Relaxed structures: amorphous SiO2/HfO2 with an oxide layer of 75% Sc and 25% Hg

Each slab has the added oxide between SiO2 below and HfO2 above. Learned potentials melted, quenched and relaxed it. DFT then relaxed only its middle, for up to 12 steps.

A slab (Hf24Hg2O107Sc6Si24), relaxed in r2SCAN:
163
Lattice="10.5 0 0 0 10.5 0 0 0 28" pbc="T T F"
O 8.508 2.124 5.046
O 0.157 7.94 5.013
O 2.84 7.321 5.096
O 8 7.351 5.057
O 0.565 1.267 5.2
O 2.162 9.77 5.21
O 5.884 2.443 5.285
O 5.411 6.386 5.261
O 3.276 1.653 5.417
O 7.429 4.682 5.414
O 9.048 9.944 5.412
Si 1.643 8.293 5.593
Si 9.534 1 5.679
Si 7.337 3.072 5.719
Si 6.974 6.236 5.732
Si 9.2 8.319 5.663
Si 1.981 0.748 5.826
Si 3.934 6.487 5.955
Si 4.66 1.943 6.235
O 3.195 5.057 6.18
O 4.979 0.571 7.051
O 1.437 8.235 7.19
O 9.583 1.3 7.282
O 7.467 2.858 7.327
O 4.41 3.12 7.324
O 7.012 6.582 7.334
O 9.196 7.953 7.266
O 4.149 7.168 7.397
O 1.915 0.639 7.471
Si 3.121 4.091 7.468
O 1.792 3.168 7.6
O 7.395 0.229 7.897
Si 8.22 1.629 8.086
Si 5.835 0.018 8.304
Si 8.152 7.243 8.294
Si 1.863 1.843 8.563
O 5.413 8.996 8.591
O 3.22 4.973 8.796
O 0.922 6.423 8.849
Si 4.38 7.812 8.819
Si 1.431 7.968 8.782
O 8.852 5.986 9.074
O 2.928 8.289 9.328
O 10.422 4.024 9.543
O 7.714 8.245 9.469
O 0.623 1.595 9.583
O 3.122 2.089 9.571
O 8.565 2.09 9.588
O 5.533 0.787 9.667
Si 10.297 5.613 9.672
O 4.884 6.639 9.875
O 0.55 8.753 9.935
Si 10 2.598 10.158
Si 3.806 5.434 10.207
O 4.386 4.093 10.909
Si 3.55 2.666 11.043
O 2.646 6.105 11.082
Hg 7.202 7.184 11.149
Si 5.537 0.465 11.247
O 10.476 5.955 11.254
Si 0.756 9.159 11.509
O 4.913 9.501 11.708
O 7.012 0.562 11.806
O 4.516 1.599 11.818
O 9.852 2.703 11.763
O 1.8 10.292 11.859
O 2.328 2.769 12.055
Si 1.377 6.216 12.066
O 9.86 9.44 12.308
O 1.206 7.812 12.506
Hg 6.821 5.426 12.957
Sc 8.162 10.199 13.084
Sc 2.363 1.129 13.248
O 1.593 5.215 13.259
Si 4.805 9.141 13.309
Si 9.761 2.701 13.365
O 8.744 1.496 13.835
O 4.064 7.787 13.752
O 6.411 9.028 13.787
O 3.982 10.376 14.013
O 0.68 2.491 14.105
O 8.967 3.908 14.111
O 6.272 3.904 14.294
Sc 0.262 8.783 14.345
O 8.158 6.649 14.423
O 1.005 0.007 14.696
O 8.92 9.24 14.746
Hf 2.047 4.05 14.816
O 3.197 2.221 14.863
O 6.306 0.927 15.099
Hf 7.53 2.515 15.23
O 3.61 5.248 15.394
O 0.587 5.523 15.536
Hf 7.308 8.207 15.484
Sc 9.093 5.375 15.605
Sc 3.741 7.45 15.656
Hf 4.338 0.764 15.867
Hf 5.497 4.821 15.985
O 5.814 6.799 16.017
Hf 0.628 1.129 16.319
O 1.773 8.041 16.326
O 4.716 9.147 16.292
O 5.497 2.607 16.382
O 9.169 2.117 16.551
O 1.434 3.068 16.58
O 7.653 4.221 16.568
O 9.089 7.38 16.759
O 2.431 0.419 17.034
O 7.368 9.485 17.053
Hf 0.718 6.543 17.31
O 10.387 10.189 17.574
O 5.047 4.507 17.843
O 9.97 4.992 17.841
O 5.113 0.604 17.941
O 2.223 5.57 18.028
Hf 8.931 3.362 18.178
Hf 8.904 8.816 18.215
Sc 1.899 9.325 18.202
Hf 5.468 9.164 18.253
Hf 5.332 2.633 18.419
Hf 1.821 3.715 18.427
O 3.655 8.35 18.709
O 0.245 7.888 18.824
O 7.245 2.517 18.918
O 0.159 2.558 18.885
O 3.394 2.585 18.913
O 7.094 8.02 18.95
O 1.869 3.894 20.521
O 5.366 3.9 20.518
O 8.868 3.894 20.516
O 1.87 9.142 20.52
O 5.367 9.149 20.516
O 8.864 9.145 20.517
O 1.867 1.365 20.712
O 5.366 1.372 20.711
O 8.868 1.368 20.712
O 1.867 6.615 20.714
O 5.367 6.622 20.717
O 8.867 6.617 20.707
Hf 0.118 2.482 21.002
Hf 3.616 2.485 21.002
Hf 7.117 2.486 20.999
Hf 0.118 7.731 20.999
Hf 3.615 7.734 21.004
Hf 7.118 7.736 21
Hf 1.866 5.145 22.105
Hf 5.366 5.149 22.105
Hf 8.866 5.148 22.099
Hf 1.866 10.395 22.104
Hf 5.366 10.399 22.101
Hf 8.866 10.396 22.102
O 0.117 1.043 22.531
O 3.616 1.045 22.528
O 7.116 1.046 22.526
O 0.117 3.852 22.473
O 3.618 3.853 22.477
O 7.117 3.854 22.473
O 0.114 6.294 22.528
O 3.615 6.295 22.532
O 7.12 6.296 22.527
O 0.115 9.101 22.471
O 3.618 9.103 22.477
O 7.117 9.104 22.475

A slab (Hf24Hg2O107Sc6Si24), relaxed in r2SCAN:
163
Lattice="10.5 0 0 0 10.5 0 0 0 29" pbc="T T F"
O 2.934 7.616 5.221
O 2.021 5.082 5.374
O 2.283 10.496 5.589
O 10.009 3.853 5.74
O 4.697 5.555 5.779
Si 3.159 6.142 5.905
O 1.854 2.555 5.994
O 7.084 4.106 5.995
Si 2.674 8.983 6.103
Si 1.091 3.98 6.173
O 6.705 0.15 6.353
O 9.384 10.019 6.55
Si 2.622 1.268 6.573
O 4.266 1.364 6.561
Si 8.585 3.684 6.586
Si 6.032 5.204 6.669
O 4.204 9.258 6.68
O 8.49 2.088 6.93
O 6.965 6.523 6.922
O 1.292 8.655 6.934
Si 5.177 0.056 6.96
Si 8.154 0.487 7.081
O 9.471 7.399 7.153
Si 10.236 8.835 7.346
O 2.877 6.383 7.492
O 1.141 4.42 7.739
O 8.774 4.814 7.766
Si 8.352 6.4 7.785
O 2.164 1.002 8.133
O 5.543 4.683 8.143
O 5.476 10.496 8.523
Si 2.068 5.465 8.555
O 8.065 0.122 8.659
O 10.206 9.215 8.926
O 5.416 2.508 9.141
O 3.177 4.377 9.17
Si 4.745 3.972 9.317
O 8.034 6.75 9.365
O 1.369 6.388 9.628
Si 5.217 1.026 9.732
Si 2.17 0.992 9.756
Si 9.065 10.014 9.772
O 1.086 2.139 10.166
O 3.698 1.138 10.297
O 1.726 10.127 10.499
O 8.307 8.974 10.736
O 6.311 0.611 10.846
O 9.563 0.674 10.768
Si 7.764 7.443 10.815
O 5.006 4.299 10.901
Si 1.562 6.402 11.249
O 6.178 7.553 11.187
Si 10.411 1.945 11.285
O 3.805 8.73 11.29
O 9.449 3.227 11.604
O 3.096 5.959 11.585
O 1.312 7.916 11.747
Si 2.306 9.218 11.724
Si 3.768 4.541 11.945
O 0.557 5.391 11.89
O 2.601 3.416 12.024
O 8.572 6.792 12.093
Si 5.08 8.264 12.172
Hg 7.538 2.955 12.321
Si 6.437 0.445 12.465
O 0.732 1.652 12.694
O 5.726 1.91 12.896
O 5.68 9.603 12.89
O 7.913 0.457 13.106
O 2.256 9.852 13.175
Si 1.832 2.738 13.275
Hg 9.365 8.322 13.293
O 4.427 4.444 13.419
Sc 9.932 5.099 13.386
O 4.677 7.321 13.401
O 2.921 1.918 14.157
O 0.913 3.711 14.223
O 8.31 4.194 14.329
Hf 4.907 5.92 14.716
O 10.395 6.409 14.745
Hf 4.854 2.336 14.758
O 10.033 9.598 14.788
Sc 1.524 0.054 14.851
Sc 8.341 0.385 15.125
O 6.357 1.112 15.269
O 5.819 3.952 15.336
O 6.816 6.202 15.3
Si 7.289 4.66 15.483
O 9.122 2.02 16.035
O 3.499 5.625 15.989
Sc 0.43 7.67 16.101
O 1.798 9.119 16.111
Sc 0.409 3.156 16.151
O 1.456 1.596 16.347
O 4.4 9.447 16.318
O 7.545 9.725 16.62
O 4.322 1.758 16.671
Hf 5.773 0.154 16.993
O 7.671 4.333 17.023
O 1.971 3.808 17.736
O 1.801 7.143 17.669
O 9.699 7.256 17.671
Hf 3.11 8.914 17.724
O 9.879 3.896 17.881
Hf 8.467 2.202 17.982
Hf 3.386 5.54 17.957
O 9.447 0.435 18.087
Hf 2.885 1.924 18.053
O 4.406 7.258 18.131
Hf 8.431 5.703 18.32
Sc 8.496 9.029 18.304
O 2.069 0.121 18.419
O 6.716 1.434 18.401
O 7.241 7.288 18.375
O 4.698 4.298 18.726
O 4.939 9.794 18.825
Hf 0.678 4.01 19.429
Hf 0.809 7.338 19.456
O 10.295 9.008 19.478
Hf 0.278 0.453 19.61
Hf 5.715 7.906 19.556
O 2.107 5.526 19.675
O 4.08 1.778 19.779
O 1.539 2.203 19.762
O 9.92 5.7 19.848
O 2.618 8.499 19.822
O 9.418 2.225 19.881
O 7.429 4.893 19.883
O 7.263 9.524 19.861
Hf 5.625 0.495 20.528
Hf 5.54 4.214 20.535
O 4.727 6.205 20.695
O 6.494 2.447 20.988
O 7.104 7.32 21.1
O 1.547 0.16 21.309
O 5.074 8.852 21.31
O 9.558 0.135 21.432
O 1.182 4.016 21.434
O 1.401 7.276 21.449
Hf 2.758 2.024 21.571
Hf 8.364 1.881 21.723
O 3.807 3.842 21.723
Hf 2.701 5.636 21.748
Hf 8.397 5.704 21.688
O 9.444 7.494 21.686
Hf 2.989 9.06 21.757
O 9.053 3.799 21.927
O 3.985 0.484 21.995
O 7.057 0.297 22.091
Hf 8.06 9.003 22.094
O 6.488 5.216 22.468
Hf 5.615 7.08 22.547
O 3.619 7.227 22.809
Hf 0.365 0.233 23.021
Hf 0.189 3.848 23.128
Hf 0.304 7.386 23.147
O 1.577 2.065 23.234
O 9.573 1.883 23.415
O 1.658 9.112 23.387
O 1.57 5.491 23.457
O 9.594 5.674 23.468
O 6.89 8.207 23.499
O 9.631 9.144 23.572

A slab (Hf24Hg2O107Sc6Si24), relaxed in r2SCAN:
163
Lattice="10.5 0 0 0 10.5 0 0 0 29" pbc="T T F"
O 0.076 7.246 5.264
O 2.615 6.814 5.44
O 3.907 4.44 5.845
O 7.717 6.801 5.793
O 5.443 2.107 5.931
O 1.752 9.341 5.906
O 6.523 4.466 5.982
Si 1.427 7.761 6.016
O 3.986 0.092 6.09
O 5.176 6.732 6.082
Si 9.23 7.217 6.193
Si 3.738 6.014 6.273
O 6.92 10.473 6.276
Si 5.208 3.607 6.408
O 9.103 8.836 6.379
Si 6.545 5.991 6.549
Si 5.449 0.635 6.61
Si 2.524 10.424 6.838
Si 8.323 10.082 7.047
O 1.488 1.186 7.064
O 9.348 0.839 7.249
O 9.539 5.99 7.237
O 10.342 3.313 7.278
O 1.266 7.563 7.632
Si 0.108 1.765 7.758
O 3.376 6.123 7.858
O 5.057 3.62 8.024
Si 10.142 4.735 8.058
O 5.37 0.556 8.229
O 6.45 5.825 8.2
O 2.964 9.984 8.357
O 7.96 9.428 8.473
Si 2.001 6.512 8.629
O 1.083 5.178 8.669
Si 5.653 4.68 9.087
Si 4.172 0.146 9.235
O 0.372 1.842 9.312
O 9.236 4.498 9.389
O 3.549 1.49 9.913
O 6.776 3.875 9.876
Si 8.752 9.226 9.929
O 1.92 7.124 10.089
O 9.84 7.971 10.083
O 4.653 5.201 10.305
O 4.633 9.648 10.419
Si 8.237 3.821 10.48
O 9.696 10.422 10.475
Si 10.065 1.475 10.659
O 8.639 2.255 10.652
Si 0.552 7.336 10.967
O 7.569 9.005 10.976
O 5.655 1.883 11.314
Si 4.035 1.904 11.405
O 10.453 5.993 11.695
O 0.546 1.994 11.836
O 3.396 3.377 11.755
Hg 0.577 4.01 11.77
Si 4.107 4.865 11.827
O 8.27 4.452 11.962
Si 4.495 9.761 12.043
O 1.217 8.105 12.226
O 2.975 5.95 12.325
O 3.669 0.633 12.394
O 3.795 8.425 12.571
Si 7.375 9.062 12.587
O 5.913 9.725 12.81
Si 2.572 7.463 12.897
Hg 6.631 2.377 12.986
O 5.254 4.78 12.982
Sc 8.774 6.023 13.089
O 7.628 7.583 13.139
O 8.358 10.159 13.279
O 10.267 1.113 14.323
O 2.33 7.422 14.489
Si 9.422 10.242 14.513
Si 5.247 4.226 14.578
O 10.287 8.9 14.623
O 9.785 5.974 14.738
O 4.173 3.059 14.752
O 6.759 3.433 14.784
O 5.059 5.501 15.531
Hf 0.429 7.279 15.577
O 8.659 0.024 15.954
O 2.052 0.504 16.148
Hf 0.383 1.725 16.092
Sc 3.713 6.904 16.118
Sc 3.663 1.773 16.198
O 5.504 0.791 16.278
Sc 7.308 1.77 16.295
O 1.611 3.236 16.318
O 1.893 6.217 16.541
O 9.271 2.836 16.747
O 3.857 8.564 17.342
O 10.391 8.168 17.371
O 0.12 0.534 17.849
O 6.924 3.166 17.774
O 3.811 3.261 17.761
Hf 2.066 4.575 17.788
O 7.144 8.613 17.782
O 0.035 5.301 17.945
O 7.189 5.73 17.906
O 3.849 5.852 17.916
O 7.331 0.614 18.017
Sc 2.059 9.915 17.959
Hf 5.484 9.897 18.019
O 3.694 0.604 18.089
Hf 8.733 4.386 18.078
Hf 8.895 9.655 18.075
Sc 5.435 4.531 18.299
O 1.683 3.012 19.206
O 1.874 8.241 19.22
Hf 0.164 6.946 19.272
Hf 3.646 7.213 19.412
Hf 7.14 7.15 19.354
Hf 0.121 1.728 19.523
Hf 7.059 1.946 19.509
Hf 3.576 2.023 19.47
O 8.946 2.981 19.513
O 8.994 8.203 19.507
O 5.337 8.332 19.494
O 5.5 0.496 19.823
O 5.355 3.059 19.79
O 1.944 5.73 19.765
O 8.887 5.704 19.846
O 8.987 0.384 19.876
O 1.873 0.532 19.876
O 5.448 5.809 19.903
O 0.172 1.631 21.528
O 3.662 1.631 21.528
O 7.168 1.626 21.526
O 0.175 6.878 21.509
O 3.658 6.879 21.51
O 7.168 6.873 21.507
O 0.17 4.349 21.721
O 3.67 4.35 21.721
O 7.169 4.344 21.712
O 0.173 9.603 21.711
O 3.668 9.603 21.711
O 7.17 9.599 21.704
Hf 1.92 0.222 22.008
Hf 5.42 0.216 22.003
Hf 8.921 0.216 22.004
Hf 1.919 5.466 22
Hf 5.42 5.461 21.995
Hf 8.92 5.46 21.995
Hf 0.17 2.879 23.115
Hf 3.67 2.88 23.114
Hf 7.17 2.877 23.111
Hf 0.172 8.126 23.096
Hf 3.668 8.128 23.096
Hf 7.17 8.125 23.09
O 1.919 1.584 23.491
O 5.42 1.581 23.481
O 8.92 1.579 23.483
O 1.92 4.029 23.534
O 5.423 4.026 23.533
O 8.916 4.024 23.532
O 1.918 6.834 23.474
O 5.418 6.832 23.461
O 8.921 6.829 23.463
O 1.92 9.276 23.527
O 5.422 9.272 23.523
O 8.919 9.269 23.521

A slab (Hf24Hg2O107Sc6Si24), relaxed in r2SCAN:
163
Lattice="10.5 0 0 0 10.5 0 0 0 29" pbc="T T F"
O 1.272 0.677 5.44
O 3.287 2.171 5.407
O 3.533 9.895 5.351
O 3.229 7.18 5.701
O 9.991 2.781 5.794
O 2.45 4.68 5.918
Si 2.821 0.724 5.954
O 9.232 0.253 6.143
O 5.011 3.895 6.095
Si 0.002 1.269 6.201
O 7.404 2.807 6.251
Si 3.462 3.5 6.314
Si 3.416 8.642 6.382
Si 2.376 6.126 6.612
Si 8.826 3.444 6.722
O 8.62 5.064 6.821
O 0.836 6.633 6.774
Si 6.089 3.212 7.098
O 1.993 8.897 7.178
O 4.726 8.61 7.315
O 7.237 9.408 7.269
Si 8.752 9.887 7.443
O 6.768 6.92 7.515
O 3.221 0.674 7.561
O 9.786 8.64 7.615
Si 0.744 7.982 7.704
O 0.48 1.343 7.761
O 5.498 1.942 7.92
O 3.233 3.182 7.913
Si 7.53 5.58 7.937
Si 6.188 8.374 7.933
O 6.457 4.384 8.15
O 3.021 6.167 8.127
O 9.069 2.975 8.264
Si 3.953 1.817 8.462
O 8.807 0.345 8.762
Si 9.789 1.639 8.821
O 1.137 7.537 9.264
O 8.19 5.737 9.382
Si 2.547 6.732 9.56
O 6.097 8.48 9.56
O 3.808 1.531 9.996
O 3.648 7.75 10.157
O 10.011 1.921 10.409
Sc 7.002 4.739 10.591
O 2.507 5.484 10.568
Si 5.195 7.671 10.655
O 5.89 3.097 10.777
O 5.735 6.196 10.946
Si 4.631 2.224 11.214
Si 9.058 2.361 11.687
O 8.585 3.919 11.772
O 7.893 1.257 11.93
O 3.547 3.228 11.913
Si 2.59 4.56 11.884
O 5.198 8.475 12.093
O 4.944 1.011 12.214
O 1.089 4.079 12.163
Hg 9.721 10.34 12.544
O 9.969 2.205 13.043
O 7.734 9.25 12.997
Sc 6.48 0.588 13.207
O 3.212 5.367 13.165
Sc 10.097 4.275 13.325
O 2.885 8.974 13.348
Si 4.466 8.587 13.503
Hg 4.432 3.666 14.334
O 0.43 5.853 14.317
Si 7.928 8.335 14.301
O 7.118 6.932 14.359
O 5.23 9.708 14.397
O 0.556 9.937 14.383
O 4.5 7.231 14.456
O 9.477 8.014 14.622
Sc 2.35 6.211 14.735
Si 2.084 9.52 14.663
O 5.623 1.827 14.761
O 2.78 0.332 15.33
O 9.537 3.854 15.29
Si 5.787 6.567 15.287
O 5.651 5.019 15.522
O 7.649 9.289 15.608
O 2.098 8.207 15.652
O 8.344 1.302 15.777
Sc 9.685 6.284 15.838
Hf 4.697 0.563 15.931
O 2.55 4.653 15.911
Hf 9.667 9.974 15.939
Si 9.496 2.449 16.048
O 0.27 1.44 16.124
O 5.992 7.371 16.677
O 9.181 7.853 17.167
O 4.048 2.021 17.251
O 0.728 6.402 17.271
O 0.667 9.748 17.337
Sc 1.906 1.12 17.447
O 8.456 5.506 17.393
O 6.044 10.376 17.385
O 9.13 2.792 17.641
Hf 7.285 8.534 17.643
O 3.357 9.891 17.609
O 3.33 6.634 17.675
Hf 2.092 4.903 17.804
Hf 2.076 8.25 17.796
O 8.625 10.222 17.806
O 1.518 2.996 18.018
Hf 7.467 1.428 18.059
O 6.586 3.335 18.106
Si 7.444 4.714 18.379
O 6.281 5.679 18.889
Hf 9.807 6.549 18.951
Hf 4.588 2.767 19.055
O 5.833 8.407 19.14
O 0.653 1.023 19.222
Hf 4.671 6.703 19.163
Hf 10.035 9.865 19.222
Hf 4.654 10.081 19.16
Hf 10.34 2.927 19.273
O 0.543 4.899 19.299
O 0.635 8.111 19.294
O 5.92 1.258 19.422
O 3.587 4.644 19.358
O 3.353 1.252 19.622
O 8.505 4.595 19.638
O 8.507 8.186 19.576
O 3.305 8.328 19.612
O 8.627 1.338 19.679
O 4.479 2.985 21.255
O 9.731 2.979 21.271
O 4.48 6.486 21.251
O 9.731 6.481 21.271
O 4.478 9.987 21.254
O 9.73 9.978 21.268
O 1.951 6.484 21.448
O 1.951 9.982 21.45
O 1.954 2.985 21.453
O 7.205 2.987 21.459
O 7.207 6.489 21.46
O 7.203 9.991 21.461
Hf 3.071 1.234 21.736
Hf 3.07 4.737 21.735
Hf 3.07 8.234 21.733
Hf 8.322 1.237 21.755
Hf 8.322 4.737 21.756
Hf 8.321 8.24 21.754
Hf 0.491 2.981 22.85
Hf 5.732 2.988 22.843
Hf 0.489 6.482 22.85
Hf 5.732 6.489 22.84
Hf 0.489 9.98 22.848
Hf 5.73 9.99 22.843
O 4.44 1.241 23.211
O 9.699 1.231 23.224
O 4.439 4.742 23.209
O 9.694 4.73 23.228
O 4.439 8.239 23.207
O 9.694 8.238 23.227
O 1.641 1.231 23.267
O 6.882 1.241 23.277
O 1.637 4.736 23.267
O 6.879 4.739 23.272
O 1.638 8.229 23.268
O 6.879 8.241 23.273

A slab (Hf24Hg2O107Sc6Si24), relaxed in r2SCAN:
163
Lattice="10.5 0 0 0 10.5 0 0 0 29" pbc="T T F"
O 6.418 1.572 5.452
O 6.151 4.342 5.478
O 4.098 6.416 5.453
O 1.29 6.825 5.497
O 8.534 3.008 5.625
O 9.166 7.465 5.598
O 7.341 9.453 5.759
O 0.769 2.7 6.024
Si 6.956 3.012 6.021
O 6.619 6.899 6.029
O 4.811 10.078 6.017
O 10.021 4.987 6.087
Si 5.498 5.743 6.085
Si 6.309 0.128 6.211
Si 10.364 6.546 6.228
Si 2.75 7.057 6.192
Si 7.791 7.989 6.312
Si 9.867 3.431 6.433
O 2.774 8.665 6.423
O 2.642 0.963 6.482
Si 3.431 10.082 6.846
Si 2.055 2.389 6.98
O 3.116 3.634 7.001
O 5.06 5.32 7.592
O 2.64 6.227 7.586
O 6.863 2.955 7.655
O 6.517 0.387 7.796
O 10.346 6.828 7.839
Si 3.524 4.917 7.945
O 8.091 8.083 7.92
O 9.66 3.035 8.007
O 1.585 2.335 8.539
O 3.594 10.123 8.452
Si 6.589 1.735 8.682
Si 9.029 7.041 8.759
O 8.13 5.674 8.933
Si 0.214 2.856 9.227
O 5.097 1.947 9.357
O 3.584 5.018 9.571
O 7.579 1.47 9.903
Si 6.856 5.517 9.863
O 3.749 7.872 9.872
Si 3.283 9.414 9.899
O 6.222 6.914 10.029
O 0.49 4.226 10.068
O 10.181 1.661 10.163
O 9.482 7.577 10.186
Si 3.49 6.378 10.552
O 1.79 9.471 10.554
O 6.625 4.218 10.681
Si 4.514 1.484 10.801
O 1.872 6.426 10.828
O 4.154 10.377 10.887
O 6.828 9.638 11.072
Si 7.152 0.661 11.263
O 3.242 2.292 11.308
Si 0.948 5.208 11.304
Si 9.887 1.478 11.733
O 4.442 6.269 11.832
Si 9.491 7.386 11.81
Sc 6.206 7.93 11.78
O 5.808 1.465 11.87
O 10.129 5.853 12.064
Si 1.29 9.528 12.117
O 8.482 0.867 12.185
O 0.696 0.617 12.29
O 0.021 8.533 12.349
O 10.182 2.864 12.445
O 8.012 7.354 12.389
O 1.69 4.443 12.513
Hf 1.887 2.499 12.803
Hg 5.907 4.711 12.776
O 2.438 9.45 13.214
O 5.158 8.581 13.38
Sc 4.303 10.448 13.777
O 3.309 1.791 13.955
Sc 10.069 4.244 13.959
O 8.034 3.957 14.193
O 6.026 6.281 14.378
Hg 7.034 2.166 14.637
Si 4.893 7.465 14.561
O 1.032 2.868 14.706
O 3.357 7.136 14.743
O 6.115 0.332 14.752
O 9.474 5.743 15.094
Sc 2.147 8.6 15.447
O 0.862 10.461 15.508
O 3.56 10.319 15.58
Hf 2.275 1.445 15.761
Hf 7.379 5.369 15.802
O 5.884 3.929 15.858
O 0.473 7.72 15.972
O 5.437 8.129 15.953
Si 10.067 6.507 16.46
Hf 6.174 9.964 16.642
O 8.153 9.711 16.793
Hf 10.027 0.105 16.991
O 8.597 7.004 17.035
O 3.442 2.357 17.14
O 8.37 4.372 17.203
O 0.402 5.317 17.272
O 2.907 8.397 17.33
O 8.905 1.775 17.382
O 0.984 1.599 17.483
O 3.507 5.387 17.504
Hf 4.817 3.853 17.607
O 6.139 5.785 17.717
O 6.082 1.063 17.775
Sc 10.127 3.41 17.819
Sc 4.55 7.233 17.765
O 6.205 8.655 18.298
O 0.107 9.415 18.387
Hf 8.13 8.621 18.709
Hf 7.527 1.786 18.935
Hf 2.404 1.972 18.992
O 6.296 3.505 18.966
Hf 7.605 5.12 18.97
Hf 2.009 5.413 18.966
Hf 1.92 8.682 19.041
O 1.086 3.58 19.145
O 0.927 6.984 19.263
O 8.439 0.013 19.447
O 2.958 0.053 19.37
O 3.632 3.514 19.451
O 8.828 3.474 19.474
O 8.524 6.868 19.545
O 3.517 7.076 19.491
O 2.253 1.754 21.113
O 7.503 1.754 21.116
O 2.253 5.256 21.113
O 7.503 5.255 21.115
O 2.253 8.754 21.113
O 7.503 8.752 21.115
O 4.782 1.753 21.311
O 10.03 1.751 21.315
O 4.782 5.252 21.31
O 10.03 5.251 21.313
O 4.781 8.754 21.309
O 10.031 8.752 21.312
Hf 3.67 0.004 21.597
Hf 8.92 -0.001 21.6
Hf 3.67 3.504 21.596
Hf 8.918 3.501 21.601
Hf 3.669 7.003 21.595
Hf 8.918 7.001 21.6
Hf 1.006 1.751 22.7
Hf 6.255 1.752 22.701
Hf 1.006 5.25 22.7
Hf 6.255 5.252 22.7
Hf 1.007 8.75 22.699
Hf 6.254 8.752 22.699
O 2.303 0.003 23.069
O 5.11 0.004 23.122
O 7.552 0.002 23.073
O 10.361 0 23.125
O 2.301 3.503 23.068
O 5.11 3.504 23.124
O 7.551 3.504 23.074
O 10.361 3.501 23.128
O 2.303 7.003 23.071
O 5.111 7.003 23.122
O 7.552 7.003 23.075
O 10.362 7.001 23.125

A slab (Hf24Hg2O107Sc6Si24), relaxed in r2SCAN:
163
Lattice="10.5 0 0 0 10.5 0 0 0 29" pbc="T T F"
O 5.259 4.156 5.427
O 2.559 4.74 5.357
O 4.433 6.752 5.371
O 10.474 4.151 5.694
Si 4.066 5.213 5.805
O 2.59 8.597 5.803
O 5.955 1.586 5.912
O 5.133 9.379 5.867
O 7.864 3.404 6.104
O 10.284 9.016 6.082
Si 4.122 8.143 6.21
Si 6.244 3.152 6.291
Si 1.242 4.993 6.309
O 0.971 6.608 6.34
O 7.634 10.082 6.368
Si 6.064 0.06 6.525
Si 1.165 8.214 6.511
Si 9.262 3.897 6.769
Si 8.955 9.348 7.007
O 3.843 5.244 7.404
O 9.126 5.378 7.411
O 8.441 7.936 7.581
O 5.896 3.523 7.837
O 4.256 7.725 7.808
O 1.379 4.453 7.86
O 5.434 0.229 8.025
O 9.848 2.943 7.983
O 1.408 8.662 8.044
O 6.817 6.023 8.184
O 9.446 10.3 8.221
Si 8.358 6.497 8.261
Si 3.867 6.323 8.598
Si 6.134 4.733 8.898
Si 0.545 3.571 8.958
O 2.613 6.735 9.478
Si 1.656 8.095 9.548
Si 5.892 10.136 9.511
Si 8.945 0.43 9.624
O 4.854 5.46 9.63
O 7.399 0.111 9.688
O 1.537 2.588 9.745
O 7.264 4.101 9.873
O 8.248 6.899 9.924
O 6.055 8.521 9.887
O 8.973 1.979 10.03
O 10.026 4.355 9.979
O 0.314 7.37 10.198
Si 8.674 3.503 10.392
O 2.194 9.212 10.534
O 4.983 0.347 10.587
Si 7.152 7.741 10.828
O 9.8 10.213 10.791
Si 2.016 2.659 11.33
O 2.568 4.153 11.575
O 3.156 1.61 11.736
Si 0.394 7.081 11.793
O 7.91 8.766 11.849
O 6.341 6.819 11.936
O 8.538 3.614 11.98
Si 4.492 0.722 12.091
O 0.688 2.426 12.209
O 1.956 7.052 12.222
Si 9.262 9.58 12.176
Sc 3.345 5.597 12.429
O 10.057 5.84 12.359
Sc 2.192 9.263 12.526
O 10.418 8.47 12.58
O 3.993 9.893 12.885
O 5.611 1.408 13.009
Si 9.094 4.714 12.989
O 9.162 0.189 13.342
O 5.122 5.048 13.369
Si 6.379 6.091 13.402
O 1.492 0.346 13.745
O 7.834 5.447 13.664
Hf 0.013 1.629 13.852
O 9.839 3.792 14.103
O 2.791 5.732 14.422
O 2.333 8.47 14.507
O 6.006 6.793 14.833
Sc 5.985 0.9 14.894
Si 2.322 7.061 15.263
Sc 2.554 10.351 15.377
Sc 4.575 5.316 15.46
O 4.12 1.111 15.662
O 0.54 2.115 15.738
O 6.277 9.579 15.684
O 7.464 1.975 15.828
O 8.432 7.496 15.755
Hg 9.825 8.89 15.803
Hg 9.655 4.523 15.948
O 0.96 6.829 16.091
O 3.655 7.165 16.241
O 4.498 3.683 16.447
O 0.813 10.061 16.377
Hf 6.741 7.932 16.497
Hf 0.559 1.34 17.543
Hf 4.007 2.086 17.506
O 2.62 0.413 17.609
O 9.183 0.279 17.653
Hf 7.772 1.791 17.703
O 9.445 5.43 17.68
O 5.659 6.223 17.663
O 5.793 1.098 17.946
O 2.405 5.504 17.903
Hf 0.561 6.611 18.101
Hf 3.79 7.016 18.238
O 2.009 2.713 18.274
O 9.643 2.67 18.306
O 7.215 8.894 18.422
O 7.245 3.505 18.628
O 2.026 7.998 18.704
O 9.869 7.971 18.829
O 4.403 8.808 18.824
O 4.375 3.404 19.154
Hf 5.93 4.829 19.227
Hf 9.115 9.653 19.288
Hf 2.492 9.85 19.305
Hf 5.841 10.125 19.326
Hf 2.521 4.241 19.399
Sc 9.096 4.356 19.352
O 0.59 0.178 19.608
O 0.604 5.363 19.783
O 4.035 0.571 19.902
O 7.617 0.574 19.859
O 7.587 5.711 19.91
O 4.08 5.833 19.872
O 2.335 4.517 21.48
O 5.837 4.517 21.481
O 9.338 4.517 21.479
O 2.337 9.766 21.482
O 5.835 9.766 21.482
O 9.338 9.766 21.482
O 2.337 1.791 21.674
O 5.837 1.792 21.676
O 9.334 1.792 21.674
O 2.336 7.043 21.672
O 5.836 7.043 21.675
O 9.336 7.042 21.674
Hf 0.585 0.677 21.964
Hf 4.086 0.677 21.965
Hf 7.585 0.677 21.965
Hf 0.585 5.927 21.962
Hf 4.085 5.928 21.963
Hf 7.585 5.928 21.963
Hf 2.337 3.263 23.063
Hf 5.837 3.264 23.064
Hf 9.336 3.264 23.064
Hf 2.336 8.513 23.064
Hf 5.837 8.513 23.065
Hf 9.337 8.513 23.065
O 0.585 4.557 23.437
O 4.085 4.557 23.437
O 7.588 4.557 23.437
O 0.587 9.807 23.439
O 4.086 9.807 23.44
O 7.586 9.806 23.439
O 0.585 2.116 23.487
O 4.086 2.116 23.49
O 7.585 2.115 23.492
O 0.587 7.365 23.488
O 4.085 7.365 23.489
O 7.587 7.365 23.491
